Relaxed structures: I-42d CuInSe2(101) on P63mc CdS(10-10)

3 cells of CuInSe2(101) on 4 of CdS(10-10), with [1-3-1] along [2-42-3]; the film is strained by +4.2% and −4.4% in the plane and +0.7% along its normal. The learned potential PET-MAD placed the film on the substrate, for up to three pairs of terminations. DFT then relaxed up to 6 Å on each side of the interface, with the rest of the substrate held and the rest of the film rigid, and the same atoms of each slab alone.

The interface (48 Cd, 30 Cu, 30 In, 48 S and 60 Se atoms), relaxed in r2SCAN+rVV10:
216
Lattice="8.2985 6.7608 0 -8.2985 6.7608 0 0 0 60.48" pbc="T T F"
S -2.075 4.019 7.172
S 2.075 4.019 7.172
S -2.075 10.78 7.172
S 2.075 10.78 7.172
Cd -6.221 6.305 7.924
Cd -2.071 6.305 7.924
Cd 2.078 6.305 7.924
Cd 6.227 6.305 7.924
Cd 0 3.365 8.412
Cd -4.149 10.125 8.412
Cd 0 10.125 8.412
Cd 4.149 10.125 8.412
S 0.002 0.775 8.561
S -4.147 7.536 8.561
S 0.002 7.536 8.561
S 4.151 7.536 8.561
S -4.149 4.176 10.877
S 0 4.176 10.877
S 4.149 4.176 10.877
S 0 10.937 10.877
Cd -4.149 6.713 10.98
Cd 0 6.713 10.98
Cd 4.149 6.713 10.98
Cd 0 13.474 10.98
Cd -2.075 3.383 12.104
Cd 2.075 3.383 12.104
S -6.224 7.603 12.104
S -2.075 7.603 12.104
S 2.075 7.603 12.104
S 6.224 7.603 12.104
Cd -2.075 10.144 12.104
Cd 2.075 10.144 12.104
S -2.075 4.223 14.5
S 2.075 4.223 14.5
Cd -6.224 6.764 14.5
Cd -2.075 6.764 14.5
Cd 2.075 6.764 14.5
Cd 6.224 6.763 14.5
S -2.075 10.984 14.5
S 2.075 10.984 14.5
S 0 0.842 15.698
Cd -4.149 3.383 15.698
Cd 0 3.383 15.698
Cd 4.149 3.383 15.698
S -4.149 7.603 15.698
S 0 7.603 15.698
S 4.149 7.603 15.698
Cd 0 10.144 15.698
Cd 0 0.003 18.093
S -4.149 4.223 18.093
S 0 4.223 18.093
S 4.149 4.223 18.093
Cd -4.149 6.763 18.093
Cd 0 6.764 18.093
Cd 4.149 6.763 18.093
S 0 10.984 18.093
Cd -2.075 3.383 19.291
Cd 2.075 3.383 19.291
S -6.224 7.603 19.291
S -2.075 7.603 19.291
S 2.075 7.603 19.291
S 6.224 7.603 19.291
Cd -2.075 10.144 19.291
Cd 2.075 10.144 19.291
S -2.075 4.223 21.686
S 2.075 4.223 21.686
Cd -6.224 6.764 21.686
Cd -2.075 6.764 21.686
Cd 2.075 6.764 21.686
Cd 6.224 6.763 21.686
S -2.075 10.984 21.686
S 2.075 10.984 21.686
S 4.159 7.687 22.734
Cd -4.135 10.038 22.827
Cd 0.003 10.089 22.798
S -0.022 0.849 22.95
Cd -0.011 3.387 22.89
Cd -4.158 3.465 22.899
S 0.005 7.564 22.873
S -4.152 7.516 23.012
Cd 4.19 6.764 25.029
S 0.108 11.097 25.079
S 4.268 4.222 25.18
S -4.211 4.232 25.266
S -0.092 4.157 25.332
Cd 0.106 6.685 25.261
Cd -0.096 0.091 25.396
Cd -4.047 6.759 25.548
S 2.191 7.599 26.316
Cd 2.117 3.511 26.383
S -1.827 7.827 26.435
Cd 2 10.103 26.473
Cd -1.919 10.403 26.464
Cd -2.157 3.333 26.63
S -6.271 7.701 26.618
S 5.922 7.568 26.738
Se -3.199 5.173 28.305
Se -0.199 11.645 28.359
Se 2.892 4.783 28.527
In 3.88 7.215 28.51
In -7.299 7.168 28.896
In -1.796 7.228 28.945
Se 2.378 9.243 29.341
Se -0.502 2.49 29.375
Se -3.253 9.26 29.489
In 1.042 4.403 30.252
In -4.525 4.416 30.36
In -1.79 11.242 30.354
Se -0.196 6.611 30.905
Se 5.192 6.666 30.854
Se -5.828 6.611 30.982
Cu -1.652 1.752 31.371
Cu 1.187 8.581 31.362
Cu -4.423 8.546 31.465
Se -2.809 3.761 32.17
Se 2.678 3.769 32.178
Se -0.067 10.51 32.157
Cu -1.613 5.819 32.712
Cu 3.898 5.813 32.712
Cu 1.069 12.564 32.774
Se -0.302 0.981 33.238
Se 2.493 7.737 33.232
Se -3.03 7.717 33.25
In 1.085 3.052 34.067
In -1.681 9.813 34.067
In 3.851 9.813 34.067
Se -5.992 5.07 34.714
Se -0.46 5.07 34.714
Se 5.072 5.07 34.714
In -4.445 7.088 35.365
In 1.087 7.088 35.365
In 6.619 7.088 35.365
Se 2.501 2.433 36.168
Se -0.265 9.193 36.168
Se 5.268 9.193 36.168
Cu -1.682 4.389 36.679
Cu 3.85 4.389 36.679
Cu 1.084 11.15 36.679
Se -2.856 6.414 37.322
Se 2.676 6.414 37.322
Se -0.09 13.175 37.322
Cu 1.081 1.68 37.965
Cu -1.685 8.441 37.965
Cu 3.847 8.441 37.965
Se -0.264 3.634 38.474
Se -3.031 10.394 38.474
Se 2.502 10.394 38.474
In -4.447 5.741 39.281
In 1.085 5.741 39.281
In 6.617 5.741 39.281
Se -5.992 7.759 39.928
Se -0.46 7.759 39.928
Se 5.072 7.759 39.928
In -1.679 3.016 40.578
In -4.445 9.777 40.578
In 1.087 9.777 40.578
Se -3.031 5.122 41.382
Se 2.501 5.122 41.382
Se -0.265 11.882 41.382
Cu -7.215 7.078 41.893
Cu -1.683 7.078 41.893
Cu 3.85 7.078 41.893
Se -0.09 2.342 42.536
Se -2.856 9.103 42.536
Se 2.676 9.103 42.536
Cu -4.451 4.369 43.179
Cu 1.081 4.369 43.179
Cu -1.685 11.13 43.179
Se -5.797 6.323 43.688
Se -0.264 6.323 43.688
Se 5.268 6.323 43.688
In -1.681 1.669 44.495
In -4.447 8.43 44.495
In 1.085 8.43 44.495
Se -3.226 3.687 45.142
Se 2.306 3.687 45.142
Se -0.46 10.448 45.142
In -1.679 5.705 45.792
In 3.853 5.705 45.792
In 1.087 12.466 45.792
Se -0.265 1.05 46.595
Se -3.031 7.811 46.595
Se 2.501 7.811 46.595
Cu 1.084 3.006 47.106
Cu -1.683 9.767 47.106
Cu 3.85 9.767 47.106
Se -5.622 5.031 47.749
Se -0.09 5.031 47.749
Se 5.443 5.031 47.749
Cu -4.451 7.058 48.392
Cu 1.081 7.058 48.392
Cu 6.614 7.058 48.392
Se 2.478 2.212 48.914
Se -0.289 8.972 48.914
Se 5.244 8.972 48.914
In -1.655 4.27 49.699
In 3.877 4.27 49.699
In 1.111 11.031 49.699
Se -3.159 6.34 50.286
Se 2.374 6.34 50.286
Se -0.393 13.101 50.286
In 1.195 1.539 51.121
In -1.571 8.3 51.121
In 3.961 8.3 51.121
Se -0.148 3.757 51.778
Se -2.914 10.517 51.778
Se 2.618 10.517 51.778
Cu -4.767 6.162 51.957
Cu 0.765 6.162 51.957
Cu 6.298 6.162 51.957
Cu -1.695 2.295 52.586
Cu -4.461 9.056 52.586
Cu 1.071 9.056 52.586
Se -5.982 7.566 53.32
Se -0.45 7.566 53.32
Se 5.083 7.566 53.32

The strained slab of I-42d CuInSe2(101) alone (30 Cu, 30 In and 60 Se atoms), relaxed in r2SCAN+rVV10:
120
Lattice="8.2985 6.7608 0 -8.2985 6.7608 0 0 0 38.4" pbc="T T F"
Se -3.026 5.176 6.61
Se 2.508 5.176 6.61
Se -0.259 11.936 6.61
Se -0.572 2.53 7.77
Se -3.338 9.29 7.77
Se 2.194 9.29 7.77
In -7.666 7.068 7.985
In -2.135 7.067 7.984
In 3.399 7.068 7.984
In -4.48 4.395 8.564
In 1.053 4.395 8.563
In -1.714 11.156 8.563
Se -5.708 6.556 9.547
Se -0.176 6.557 9.547
Se 5.357 6.557 9.547
Cu -1.54 1.792 9.839
Cu -4.306 8.553 9.839
Cu 1.226 8.553 9.839
Se -2.888 3.728 10.566
Se 2.644 3.728 10.566
Se -0.122 10.489 10.566
Cu -1.716 5.736 11.228
Cu 3.816 5.735 11.228
Cu 1.05 12.496 11.228
Se -0.268 0.959 11.735
Se -3.034 7.72 11.735
Se 2.499 7.72 11.735
In 1.088 3.04 12.537
In -1.678 9.8 12.537
In 3.854 9.8 12.537
Se -5.989 5.057 13.184
Se -0.457 5.057 13.184
Se 5.075 5.057 13.184
In -4.442 7.075 13.834
In 1.09 7.075 13.834
In 6.622 7.075 13.834
Se 2.504 2.42 14.638
Se -0.262 9.181 14.638
Se 5.27 9.181 14.638
Cu -1.679 4.377 15.149
Cu 3.853 4.377 15.149
Cu 1.087 11.137 15.149
Se -2.853 6.401 15.792
Se 2.679 6.401 15.792
Se -0.087 13.162 15.792
Cu 1.084 1.667 16.435
Cu -1.682 8.428 16.435
Cu 3.85 8.428 16.435
Se -0.261 3.621 16.944
Se -3.028 10.382 16.944
Se 2.505 10.382 16.944
In -4.444 5.729 17.751
In 1.088 5.729 17.751
In 6.62 5.729 17.751
Se -5.989 7.746 18.398
Se -0.457 7.746 18.398
Se 5.075 7.746 18.398
In -1.676 3.004 19.048
In -4.442 9.765 19.048
In 1.09 9.765 19.048
Se -3.028 5.109 19.852
Se 2.504 5.109 19.852
Se -0.262 11.87 19.852
Cu -7.212 7.066 20.363
Cu -1.679 7.066 20.363
Cu 3.853 7.066 20.363
Se -0.087 2.33 21.006
Se -2.853 9.09 21.006
Se 2.679 9.09 21.006
Cu -4.448 4.356 21.648
Cu 1.084 4.356 21.648
Cu -1.682 11.117 21.648
Se -5.794 6.31 22.158
Se -0.261 6.31 22.158
Se 5.271 6.31 22.158
In -1.678 1.657 22.964
In -4.444 8.418 22.964
In 1.088 8.418 22.964
Se -3.223 3.675 23.611
Se 2.309 3.674 23.611
Se -0.457 10.435 23.611
In -1.676 5.693 24.262
In 3.856 5.693 24.262
In 1.09 12.454 24.262
Se -0.262 1.037 25.065
Se -3.028 7.798 25.065
Se 2.504 7.798 25.065
Cu 1.087 2.994 25.576
Cu -1.679 9.755 25.576
Cu 3.853 9.755 25.576
Se -5.619 5.019 26.219
Se -0.087 5.019 26.219
Se 5.446 5.019 26.219
Cu -4.448 7.045 26.862
Cu 1.084 7.045 26.862
Cu 6.617 7.045 26.862
Se 2.481 2.199 27.384
Se -0.286 8.96 27.384
Se 5.247 8.96 27.384
In -1.652 4.258 28.169
In 3.88 4.258 28.169
In 1.114 11.018 28.169
Se -3.156 6.327 28.756
Se 2.377 6.327 28.756
Se -0.39 13.088 28.756
In 1.198 1.527 29.591
In -1.568 8.287 29.591
In 3.964 8.287 29.591
Se -0.145 3.744 30.247
Se -2.911 10.505 30.247
Se 2.621 10.505 30.247
Cu -4.764 6.149 30.427
Cu 0.768 6.149 30.427
Cu 6.3 6.149 30.427
Cu -1.692 2.283 31.056
Cu -4.458 9.044 31.056
Cu 1.074 9.044 31.056
Se -5.979 7.553 31.79
Se -0.447 7.553 31.79
Se 5.086 7.553 31.79

The interface (48 Cd, 30 Cu, 30 In, 48 S and 60 Se atoms), relaxed in r2SCAN+rVV10:
216
Lattice="8.2985 6.7608 0 -8.2985 6.7608 0 0 0 60.48" pbc="T T F"
S -2.075 4.019 7.058
S 2.075 4.019 7.058
S -2.075 10.78 7.058
S 2.075 10.78 7.058
Cd -6.221 6.305 7.81
Cd -2.071 6.305 7.81
Cd 2.078 6.305 7.81
Cd 6.227 6.305 7.81
Cd 0 3.365 8.299
Cd -4.149 10.125 8.299
Cd 0 10.125 8.299
Cd 4.149 10.125 8.299
S 0.002 0.775 8.447
S -4.147 7.536 8.447
S 0.002 7.536 8.447
S 4.151 7.536 8.447
S -4.149 4.176 10.764
S 0 4.176 10.764
S 4.149 4.176 10.764
S 0 10.937 10.764
Cd -4.149 6.713 10.866
Cd 0 6.713 10.866
Cd 4.149 6.713 10.866
Cd 0 13.474 10.866
Cd -2.075 3.383 11.99
Cd 2.075 3.383 11.99
S -6.224 7.603 11.99
S -2.075 7.603 11.99
S 2.075 7.603 11.99
S 6.224 7.603 11.99
Cd -2.075 10.144 11.99
Cd 2.075 10.144 11.99
S -2.075 4.223 14.386
S 2.075 4.223 14.386
Cd -6.224 6.764 14.386
Cd -2.075 6.764 14.386
Cd 2.075 6.764 14.386
Cd 6.224 6.763 14.386
S -2.075 10.984 14.386
S 2.075 10.984 14.386
S 0 0.842 15.584
Cd -4.149 3.383 15.584
Cd 0 3.383 15.584
Cd 4.149 3.383 15.584
S -4.149 7.603 15.584
S 0 7.603 15.584
S 4.149 7.603 15.584
Cd 0 10.144 15.584
Cd 0 0.003 17.979
S -4.149 4.223 17.979
S 0 4.223 17.979
S 4.149 4.223 17.979
Cd -4.149 6.763 17.979
Cd 0 6.764 17.979
Cd 4.149 6.763 17.979
S 0 10.984 17.979
Cd -2.075 3.383 19.177
Cd 2.075 3.383 19.177
S -6.224 7.603 19.177
S -2.075 7.603 19.177
S 2.075 7.603 19.177
S 6.224 7.603 19.177
Cd -2.075 10.144 19.177
Cd 2.075 10.144 19.177
S -2.075 4.223 21.573
S 2.075 4.223 21.573
Cd -6.224 6.764 21.573
Cd -2.075 6.764 21.573
Cd 2.075 6.764 21.573
Cd 6.224 6.763 21.573
S -2.075 10.984 21.573
S 2.075 10.984 21.573
Cd -0.006 10.021 22.642
S -0.008 0.908 22.689
S -4.152 7.641 22.732
Cd 4.15 10.056 22.657
Cd 4.154 3.427 22.817
Cd 0.002 3.452 22.8
S 0.009 7.508 22.846
S 4.143 7.533 22.828
S -4.096 4.256 24.99
Cd 8.163 6.763 25.034
S 0.032 10.965 24.971
Cd -4.14 6.808 25.13
S -0.032 4.246 25.227
S 4.138 4.189 25.251
Cd 0.015 6.815 25.342
Cd 4.154 6.77 25.286
Cd 2.133 10.135 26.049
Cd -2.13 3.151 26.131
Cd 1.995 3.171 26.311
S -6.316 7.413 26.285
S -2.134 7.676 26.384
Cd -1.98 10.214 26.353
S 6.254 7.482 26.487
S 2.095 7.692 26.585
Cu -7.261 6.214 27.925
Cu -2.158 6.386 28.182
Cu 3.158 6.682 28.242
Se -3.418 4.434 28.423
Se -0.45 11.21 28.43
Se 2.465 4.419 28.618
Cu -2.38 2.71 29.606
Cu 0.497 9.382 29.572
Se -0.529 7.246 29.714
Se 4.899 7.329 29.718
Se -6.074 7.229 29.81
Cu -5.005 9.305 29.769
In 6.396 5.248 30.443
In 0.862 5.143 30.505
In -4.632 5.154 30.587
Se -0.714 3.167 31.205
Se 2.058 9.94 31.249
Se -3.358 9.968 31.279
In 0.826 1.151 31.898
In -1.88 7.896 31.86
In 3.577 7.9 31.9
Se -0.57 12.596 32.634
Se -3.264 5.838 32.694
Se 2.214 5.804 32.662
Cu -1.914 3.89 33.169
Cu 3.61 3.901 33.171
Cu 0.811 10.687 33.18
Se -5.873 8.644 33.819
Se -0.341 8.644 33.819
Se 5.192 8.644 33.819
Cu -4.702 6.618 34.461
Cu 0.83 6.618 34.461
Cu 6.363 6.618 34.461
Se -0.515 4.664 34.971
Se 5.017 4.664 34.971
Se 2.251 11.425 34.971
In 0.834 2.556 35.777
In -1.932 9.317 35.777
In 3.6 9.317 35.777
Se -3.477 7.299 36.424
Se 2.055 7.299 36.424
Se 7.588 7.299 36.424
In -1.93 5.281 37.074
In 3.602 5.281 37.074
In 0.836 12.042 37.074
Se -3.282 3.176 37.878
Se 2.25 3.176 37.878
Se -0.516 9.937 37.878
Cu -4.699 7.98 38.389
Cu 0.833 7.98 38.389
Cu 6.365 7.98 38.389
Se -5.873 5.955 39.032
Se -0.341 5.955 39.032
Se 5.192 5.955 39.032
Cu -4.702 3.929 39.675
Cu 0.83 3.929 39.675
Cu -1.936 10.689 39.675
Se -0.515 1.975 40.184
Se -3.282 8.736 40.184
Se 2.251 8.736 40.184
In -7.464 6.628 40.991
In -1.932 6.628 40.991
In 3.6 6.628 40.991
Se -3.477 4.61 41.638
Se 2.055 4.61 41.638
Se -0.711 11.371 41.638
In -1.93 2.592 42.288
In -4.696 9.353 42.288
In 0.836 9.353 42.288
Se -6.048 7.248 43.092
Se -0.516 7.248 43.092
Se 5.017 7.248 43.092
Cu -4.699 5.291 43.603
Cu 0.833 5.291 43.603
Cu 6.365 5.291 43.603
Se -0.341 3.266 44.246
Se -3.107 10.027 44.246
Se 2.426 10.027 44.246
Cu 0.83 1.24 44.889
Cu -1.936 8 44.889
Cu 3.597 8 44.889
Se -3.281 6.047 45.398
Se 2.251 6.047 45.398
Se -0.515 12.807 45.398
In -1.932 3.939 46.205
In 3.6 3.939 46.205
In 0.834 10.7 46.205
Se 2.055 1.921 46.852
Se -0.711 8.682 46.852
Se 4.822 8.682 46.852
In -4.696 6.664 47.502
In 0.836 6.664 47.502
In 6.369 6.664 47.502
Se -0.522 4.585 48.302
Se 5.01 4.585 48.302
Se 2.244 11.345 48.302
Cu 0.8 2.603 48.808
Cu -1.966 9.364 48.808
Cu 3.566 9.364 48.808
Se -0.374 0.595 49.471
Se -3.14 7.356 49.471
Se 2.393 7.356 49.471
Cu -1.795 5.421 50.199
Cu 3.737 5.421 50.199
Cu 0.971 12.182 50.199
Se -3.193 3.422 50.491
Se 2.34 3.422 50.491
Se -0.427 10.183 50.491
In -4.733 8.02 51.475
In 0.799 8.02 51.475
In 6.332 8.02 51.475
In 0.379 3.932 52.054
In -2.387 10.693 52.054
In 3.145 10.693 52.054
Se -6.357 6.155 52.269
Se -0.824 6.155 52.269
Se 4.708 6.155 52.269
Se -0.513 2.04 53.428
Se -3.279 8.8 53.428
Se 2.253 8.8 53.428

The strained slab of I-42d CuInSe2(101) alone (30 Cu, 30 In and 60 Se atoms), relaxed in r2SCAN+rVV10:
120
Lattice="8.2985 6.7608 0 -8.2985 6.7608 0 0 0 38.4" pbc="T T F"
Se -3.473 4.413 6.612
Se 2.058 4.416 6.609
Se -0.703 11.177 6.613
Cu -1.941 5.902 7.326
Cu 3.594 5.899 7.328
Cu 0.83 12.666 7.328
Cu -2.243 3.053 7.998
Cu 3.296 3.066 7.997
Cu 0.522 9.81 7.998
Se -5.945 7.397 8.132
Se -0.416 7.394 8.131
Se 5.117 7.393 8.132
In -4.593 5.188 8.805
In 0.941 5.188 8.805
In -1.823 11.949 8.806
Se -0.64 3.227 9.656
Se -3.404 9.99 9.658
Se 2.126 9.988 9.656
In 0.859 1.14 10.229
In -1.908 7.9 10.23
In 3.624 7.901 10.23
Se -3.311 5.839 11.017
Se 2.221 5.84 11.017
Se -0.543 12.602 11.018
Cu -1.95 3.925 11.558
Cu 3.581 3.925 11.559
Cu 0.817 10.685 11.559
Se -5.874 8.655 12.183
Se -0.342 8.655 12.183
Se 5.19 8.655 12.183
Cu -4.703 6.628 12.825
Cu 0.829 6.628 12.825
Cu 6.361 6.628 12.825
Se -0.517 4.675 13.335
Se 5.016 4.675 13.335
Se 2.25 11.435 13.335
In 0.833 2.567 14.141
In -1.933 9.328 14.141
In 3.599 9.328 14.141
Se -3.478 7.31 14.788
Se 2.054 7.31 14.788
Se 7.586 7.31 14.788
In -1.931 5.292 15.438
In 3.601 5.292 15.438
In 0.835 12.053 15.438
Se -3.283 3.186 16.242
Se 2.249 3.186 16.242
Se -0.517 9.947 16.242
Cu -4.701 7.991 16.753
Cu 0.832 7.991 16.753
Cu 6.364 7.991 16.753
Se -5.874 5.966 17.396
Se -0.342 5.966 17.396
Se 5.19 5.966 17.396
Cu -4.703 3.939 18.039
Cu 0.829 3.939 18.039
Cu -1.937 10.7 18.039
Se -0.517 1.986 18.548
Se -3.283 8.746 18.548
Se 2.25 8.746 18.548
In -7.466 6.639 19.355
In -1.933 6.639 19.355
In 3.599 6.639 19.355
Se -3.478 4.621 20.002
Se 2.054 4.621 20.002
Se -0.712 11.382 20.002
In -1.931 2.603 20.652
In -4.697 9.364 20.652
In 0.835 9.364 20.652
Se -6.049 7.258 21.456
Se -0.517 7.258 21.456
Se 5.015 7.258 21.456
Cu -4.701 5.302 21.967
Cu 0.831 5.302 21.967
Cu 6.364 5.302 21.967
Se -0.342 3.277 22.61
Se -3.108 10.038 22.61
Se 2.424 10.038 22.61
Cu 0.829 1.25 23.253
Cu -1.937 8.011 23.253
Cu 3.595 8.011 23.253
Se -3.283 6.057 23.762
Se 2.25 6.057 23.762
Se -0.517 12.818 23.762
In -1.933 3.95 24.569
In 3.599 3.95 24.569
In 0.833 10.71 24.569
Se 2.054 1.932 25.216
Se -0.712 8.693 25.216
Se 4.82 8.693 25.216
In -4.697 6.675 25.866
In 0.835 6.675 25.866
In 6.367 6.675 25.866
Se -0.523 4.595 26.666
Se 5.009 4.595 26.666
Se 2.243 11.356 26.666
Cu 0.798 2.614 27.172
Cu -1.968 9.374 27.172
Cu 3.565 9.374 27.172
Se -0.375 0.605 27.835
Se -3.141 7.366 27.835
Se 2.391 7.366 27.835
Cu -1.796 5.432 28.563
Cu 3.736 5.432 28.563
Cu 0.97 12.192 28.563
Se -3.194 3.432 28.855
Se 2.338 3.432 28.855
Se -0.428 10.193 28.855
In -4.734 8.03 29.839
In 0.798 8.03 29.839
In 6.33 8.03 29.839
In 0.378 3.942 30.418
In -2.388 10.703 30.418
In 3.144 10.703 30.418
Se -6.358 6.166 30.633
Se -0.826 6.166 30.633
Se 4.707 6.166 30.633
Se -0.514 2.05 31.792
Se -3.28 8.811 31.792
Se 2.252 8.811 31.792
